Relaxed structures: Fm-3m Au(111) on F-43m GaP(111)A

7 cells of Au(111) on 4 of GaP(111)A, with [12-3] along [10-1]; the film is strained by −0.1% and −0.1% in the plane and +0.1% along its normal. The learned potential PET-MAD placed the film on the substrate, for up to three pairs of terminations. DFT then relaxed up to 6 Å on each side of the interface, with the rest of the substrate held and the rest of the film rigid, and the same atoms of each slab alone.

The interface (Au35Ga32P32), relaxed in r2SCAN+rVV10:
99
Lattice="7.6854 0 0 3.8427 6.6558 0 0 0 50.4" pbc="T T F"
P 1.968 1.134 7.507
P 5.723 1.132 7.506
P 3.847 4.384 7.503
Ga 7.689 1.789 8.522
Ga 3.846 2.219 8.502
Ga 5.399 5.758 8.517
Ga 9.983 5.757 8.521
P 7.688 2.243 10.842
P 5.787 5.536 10.84
P 9.59 5.536 10.84
P 3.846 2.219 10.861
Ga 0.003 0.001 11.632
Ga 3.846 0.019 11.627
Ga 1.941 3.321 11.628
Ga 5.75 3.321 11.628
P 0 0 13.989
P 3.843 0 13.989
P 1.921 3.328 13.989
P 5.764 3.328 13.989
Ga 1.921 1.109 14.774
Ga 5.764 1.109 14.774
Ga 3.843 4.437 14.774
Ga 7.685 4.437 14.774
P 1.921 1.109 17.127
P 5.764 1.109 17.127
P 3.843 4.437 17.127
P 7.685 4.437 17.127
Ga 3.843 2.219 17.911
Ga 7.685 2.219 17.911
Ga 5.764 5.546 17.911
Ga 9.607 5.546 17.911
P 3.843 2.219 20.264
P 7.685 2.219 20.264
P 5.764 5.546 20.264
P 9.607 5.546 20.264
Ga 0 0 21.049
Ga 3.843 0 21.049
Ga 1.921 3.328 21.049
Ga 5.764 3.328 21.049
P 0 0 23.402
P 3.843 0 23.402
P 1.921 3.328 23.402
P 5.764 3.328 23.402
Ga 1.921 1.109 24.186
Ga 5.764 1.109 24.186
Ga 3.843 4.437 24.186
Ga 7.685 4.437 24.186
P 5.757 1.114 26.542
P 7.668 4.444 26.506
P 1.938 1.117 26.557
P 3.847 4.424 26.553
Ga 7.687 2.238 27.281
Ga 5.767 5.547 27.331
Ga 9.589 5.534 27.272
Ga 3.854 2.218 27.408
P 7.682 2.272 29.614
P 9.551 5.522 29.602
P 5.774 5.542 29.703
P 3.867 2.222 29.815
Ga 7.643 0.019 30.223
Ga 9.593 3.338 30.515
Ga 5.81 3.341 30.633
Ga 7.689 6.633 30.598
P 7.229 0.175 32.491
Au 6.404 5.023 32.791
Au 8.765 6.237 32.936
Au 6.577 2.399 33.01
Au 9.082 3.495 32.984
Au 3.923 2.049 33.245
Au 1.58 0.782 33.518
Au 3.772 4.728 33.46
Au 6.55 4.256 35.625
Au 9.307 5.196 35.63
Au 3.343 0.41 35.697
Au 6.05 1.381 35.689
Au 8.725 2.435 35.732
Au 3.836 3.246 35.803
Au 4.377 6.158 35.82
Au 4.951 0.116 38.093
Au 7.696 1.067 38.093
Au 2.756 2.018 38.093
Au 5.5 2.969 38.093
Au 8.245 3.919 38.093
Au 3.305 4.87 38.093
Au 6.049 5.821 38.093
Au 1.659 0.745 40.468
Au 4.404 1.695 40.468
Au 7.149 2.646 40.468
Au 2.208 3.597 40.468
Au 4.953 4.548 40.468
Au 7.697 5.499 40.468
Au 10.442 6.449 40.468
Au 3.308 0.428 42.899
Au 6.052 1.379 42.899
Au 8.797 2.329 42.899
Au 3.857 3.28 42.899
Au 6.601 4.231 42.899
Au 9.346 5.182 42.899
Au 4.405 6.133 42.899

The strained slab of Fm-3m Au(111) alone (Au35), relaxed in r2SCAN+rVV10:
35
Lattice="7.6854 0 0 3.8427 6.6558 0 0 0 23.04" pbc="T T F"
Au 1.668 0.772 6.781
Au 4.412 1.723 6.781
Au 7.157 2.674 6.781
Au 2.216 3.625 6.781
Au 4.961 4.575 6.781
Au 7.706 5.526 6.782
Au 10.451 6.477 6.781
Au 3.317 0.442 9.174
Au 6.062 1.393 9.174
Au 8.807 2.344 9.174
Au 3.866 3.295 9.174
Au 6.611 4.245 9.174
Au 9.356 5.196 9.174
Au 4.415 6.147 9.174
Au 4.978 0.109 11.527
Au 7.723 1.06 11.527
Au 2.782 2.011 11.527
Au 5.527 2.961 11.527
Au 8.272 3.912 11.527
Au 3.331 4.863 11.527
Au 6.076 5.814 11.527
Au 1.685 0.737 13.902
Au 4.43 1.688 13.902
Au 7.175 2.639 13.902
Au 2.234 3.59 13.902
Au 4.979 4.541 13.902
Au 7.724 5.492 13.902
Au 10.469 6.442 13.902
Au 3.334 0.421 16.334
Au 6.079 1.371 16.334
Au 8.823 2.322 16.334
Au 3.883 3.273 16.334
Au 6.628 4.224 16.334
Au 9.373 5.175 16.334
Au 4.432 6.126 16.334

The interface (Au35Ga32P32), relaxed in r2SCAN+rVV10:
99
Lattice="7.6854 0 0 3.8427 6.6558 0 0 0 50.4" pbc="T T F"
Ga 1.923 3.33 7.355
P 5.766 1.111 8.33
P 1.926 1.244 8.52
P 3.729 4.374 8.52
P 7.8 4.372 8.519
Ga 5.764 5.55 8.857
Ga 3.981 2.145 9.385
Ga 7.555 2.142 9.382
Ga 9.608 5.703 9.384
P 5.77 5.548 11.422
P 3.853 2.216 11.71
P 7.681 2.215 11.709
P 9.611 5.558 11.709
Ga 1.923 3.331 12.42
Ga 5.767 3.366 12.404
Ga 3.88 6.639 12.406
Ga 7.657 6.64 12.406
P 0 0 14.773
P 3.843 0 14.773
P 1.921 3.328 14.773
P 5.764 3.328 14.773
Ga 1.921 1.109 15.557
Ga 5.764 1.109 15.557
Ga 3.843 4.437 15.557
Ga 7.685 4.437 15.557
P 1.921 1.109 17.91
P 5.764 1.109 17.91
P 3.843 4.437 17.91
P 7.685 4.437 17.91
Ga 3.843 2.219 18.695
Ga 7.685 2.219 18.695
Ga 5.764 5.546 18.695
Ga 9.607 5.546 18.695
P 3.843 2.219 21.048
P 7.685 2.219 21.048
P 5.764 5.546 21.048
P 9.607 5.546 21.048
Ga 0 0 21.832
Ga 3.843 0 21.832
Ga 1.921 3.328 21.832
Ga 5.764 3.328 21.832
P 0 0 24.185
P 3.843 0 24.185
P 1.921 3.328 24.185
P 5.764 3.328 24.185
Ga 1.921 1.109 24.97
Ga 5.764 1.109 24.97
Ga 3.843 4.437 24.97
Ga 7.685 4.437 24.97
P 1.921 1.09 27.32
P 5.771 1.093 27.33
P 3.843 4.429 27.313
P 7.684 4.418 27.335
Ga 3.841 2.212 28.072
Ga 7.695 2.191 28.129
Ga 5.758 5.53 28.118
Ga 9.613 5.527 28.113
P 3.842 2.208 30.433
P 7.677 2.29 30.495
P 9.612 5.53 30.472
P 5.683 5.587 30.46
Ga 7.672 6.608 31.142
Ga 5.731 3.383 31.209
Ga 1.932 3.317 31.265
Au 7.625 0.063 31.386
Au 1.08 1.614 33.439
Au 3.744 2.712 33.428
Au 5.93 0.742 33.473
Au 9.258 4.535 33.525
Au 6.421 3.585 33.602
Au 7.064 6.39 33.569
Au 7.623 0.35 35.742
Au 3.254 4.216 35.825
Au 2.633 1.364 35.863
Au 5.375 2.26 35.877
Au 8.132 3.228 35.871
Au 5.94 5.169 35.871
Au 8.734 6.079 35.883
Au 1.571 0.061 38.211
Au 4.316 1.012 38.211
Au 7.061 1.963 38.211
Au 2.12 2.913 38.211
Au 4.865 3.864 38.211
Au 7.61 4.815 38.211
Au 10.354 5.766 38.211
Au 5.964 0.689 40.585
Au 1.023 1.64 40.585
Au 3.768 2.591 40.585
Au 6.513 3.542 40.585
Au 9.258 4.493 40.585
Au 4.317 5.444 40.585
Au 7.062 6.394 40.585
Au 7.612 0.373 43.017
Au 2.672 1.323 43.017
Au 5.417 2.274 43.017
Au 8.162 3.225 43.017
Au 3.221 4.176 43.017
Au 5.966 5.127 43.017
Au 8.71 6.077 43.017
